Relaxed structures: I-42d AgGaTe2(110) on C2/m AlNbO4(20-1)

1 cell of AgGaTe2(110) on 2 of AlNbO4(20-1), with [1-1-1] along [010]; the film is strained by +4.0% and −1.1% in the plane and −0.8% along its normal. The learned potential PET-MAD placed the film on the substrate, for up to three pairs of terminations. DFT then relaxed up to 6 Å on each side of the interface, with the rest of the substrate held and the rest of the film rigid, and the same atoms of each slab alone.

The interface (10 Ag, 16 Al, 10 Ga, 16 Nb, 64 O and 20 Te atoms), relaxed in r2SCAN+rVV10:
136
Lattice="-7.5097 0 0 1.8774 -7.3836 0 0 0 57.6" pbc="T T F"
O -5.631 -2.272 6.851
O -1.877 -2.272 6.851
Nb -3.753 -2.345 7.571
Nb 0.002 -2.345 7.571
O -3.755 -3.888 8.467
O 0 -3.888 8.467
O -3.758 -1.013 8.733
O -0.003 -1.013 8.733
O -5.632 -5.715 9.4
O -1.877 -5.715 9.4
Al -3.755 -5.312 9.62
Al 0 -5.312 9.62
Al -5.631 -7.33 10.3
Al -1.876 -7.33 10.3
O -3.754 -7.007 10.499
O 0 -7.007 10.499
O -3.755 -4.444 11.208
O 0 -4.444 11.208
O -3.756 -1.551 11.253
O -0.001 -1.551 11.253
O -5.633 -6.41 12.091
O -1.878 -6.41 12.091
Nb -3.755 -2.963 12.349
Nb 0 -2.963 12.349
Nb -3.755 -6.312 12.64
Nb 0 -6.312 12.64
O -5.632 -2.881 12.91
O -1.877 -2.881 12.91
O -5.632 -0.344 13.737
O -1.877 -0.344 13.737
O -3.755 -4.827 13.767
O 0 -4.827 13.767
O -3.755 -2.322 14.44
O 0 -2.322 14.44
Al -5.632 -1.953 14.616
Al -1.877 -1.953 14.616
Al -3.755 -4.02 15.424
Al 0 -4.02 15.424
O -5.632 -3.651 15.6
O -1.877 -3.651 15.6
O -3.755 -5.629 16.302
O 0 -5.629 16.302
O -5.632 -1.147 16.273
O -1.877 -1.147 16.273
O -3.755 -3.093 17.131
O 0 -3.093 17.131
Nb -3.755 -7.042 17.406
Nb 0 -7.042 17.406
Nb -5.632 -2.976 17.683
Nb -1.877 -2.976 17.683
O -5.632 -6.924 17.958
O -1.877 -6.924 17.958
O -5.632 -4.388 18.787
O -1.877 -4.388 18.787
O -5.632 -1.487 18.816
O -1.877 -1.487 18.816
O -3.755 -6.366 19.489
O 0 -6.366 19.489
Al -5.632 -5.997 19.665
Al -1.877 -5.997 19.665
Al -5.632 -0.681 20.473
Al -1.877 -0.681 20.473
O -3.755 -0.312 20.649
O 0 -0.312 20.649
O -5.632 -5.191 21.323
O -1.877 -5.191 21.323
O -5.632 -2.29 21.352
O -1.877 -2.29 21.352
O -3.759 -7.141 22.182
O 0.005 -7.14 22.178
Nb -5.64 -3.702 22.454
Nb -1.872 -3.702 22.452
Nb -5.633 -7.049 22.743
Nb -1.876 -7.031 22.719
O -3.753 -3.596 22.995
O -0.005 -3.592 22.998
O -3.747 -1.075 23.791
O -5.639 -5.585 23.908
O -1.869 -5.542 23.861
O -0.002 -1.069 23.859
O -5.643 -3.017 24.55
O -1.871 -2.977 24.594
Al -3.777 -2.685 24.742
Al 0.02 -2.669 24.813
Al -1.889 -4.667 25.445
Al -5.619 -4.713 25.501
O -3.763 -4.286 25.662
O 0.007 -4.294 25.701
O -3.921 -1.642 26.268
O 0.135 -1.618 26.44
O -1.958 -6.096 26.536
O -5.561 -6.085 26.761
Nb -3.763 -0.278 27.379
Nb -0.039 -0.288 27.603
O -1.96 -0.358 27.951
O -5.435 -0.305 28.451
Te -3.397 -4.65 30.088
Ga -3.645 -7.294 30.362
Te -0.337 -0.905 30.444
Ag -0.946 -3.611 30.688
Te -4.012 -0.982 32.241
Ga -4.222 -3.636 32.362
Te 0.78 -4.529 32.6
Ag 0.371 -7.245 32.733
Te -3.002 -4.484 34.548
Ag -3.191 -7.292 34.59
Ga -0.49 -3.646 34.713
Te -0.188 -1.01 34.831
Te 0.671 -4.689 36.824
Ga 0.47 -7.345 36.891
Ag -4.242 -3.624 36.911
Te -3.915 -0.833 36.97
Te -0.159 -0.828 39.044
Ga -3.282 -7.346 39.122
Ag -0.483 -3.615 39.106
Te -3.077 -4.689 39.191
Ag 0.452 -7.316 41.346
Ga -4.223 -3.654 41.326
Te -4.022 -0.997 41.259
Te 0.779 -4.525 41.405
Ag -3.299 -7.307 43.541
Te -2.975 -4.519 43.479
Ga -0.466 -3.655 43.557
Te -0.261 -0.997 43.626
Te 0.671 -4.689 45.694
Ga 0.47 -7.345 45.761
Ag -4.242 -3.624 45.78
Te -3.915 -0.833 45.84
Te -0.153 -0.86 47.888
Ga -3.314 -7.29 47.974
Te -2.984 -4.64 48.061
Ag -0.213 -3.739 48.178
Ag 0.174 -6.72 49.572
Ga -4.678 -3.421 49.617
Te -4.105 -0.901 50.137
Te 0.746 -4.304 50.726

The strained slab of I-42d AgGaTe2(110) alone (10 Ag, 10 Ga and 20 Te atoms), relaxed in r2SCAN+rVV10:
40
Lattice="-7.5097 0 0 1.8774 -7.3836 0 0 0 34.56" pbc="T T F"
Te -0.175 -0.613 6.784
Te -3.151 -4.572 7.387
Ga -3.744 -7.088 7.906
Ag -0.737 -3.006 7.955
Ag -1.127 -0.082 9.318
Te -3.924 -0.926 9.44
Ga -4.257 -3.575 9.526
Te 0.788 -4.549 9.631
Ag -3.274 -7.269 11.724
Te -2.992 -4.474 11.665
Ga -0.468 -3.661 11.757
Te -0.252 -0.995 11.813
Te 0.676 -4.677 13.89
Ga 0.475 -7.333 13.957
Ag -4.237 -3.612 13.977
Te -3.91 -0.821 14.037
Te -0.154 -0.816 16.11
Ga -3.277 -7.335 16.188
Ag -0.478 -3.603 16.173
Te -3.073 -4.677 16.257
Te -4.017 -0.985 18.325
Ag 0.456 -7.304 18.412
Ga -4.218 -3.642 18.392
Te 0.783 -4.513 18.472
Te -2.97 -4.507 20.545
Ag -3.294 -7.295 20.608
Ga -0.461 -3.643 20.623
Te -0.256 -0.985 20.692
Ga 0.475 -7.333 22.827
Te 0.676 -4.677 22.76
Ag -4.237 -3.612 22.847
Te -3.91 -0.821 22.907
Ga -3.31 -7.279 25.04
Te -0.148 -0.848 24.954
Te -2.979 -4.628 25.128
Ag -0.208 -3.727 25.244
Ag 0.179 -6.708 26.639
Ga -4.673 -3.409 26.684
Te -4.1 -0.889 27.204
Te 0.75 -4.292 27.793
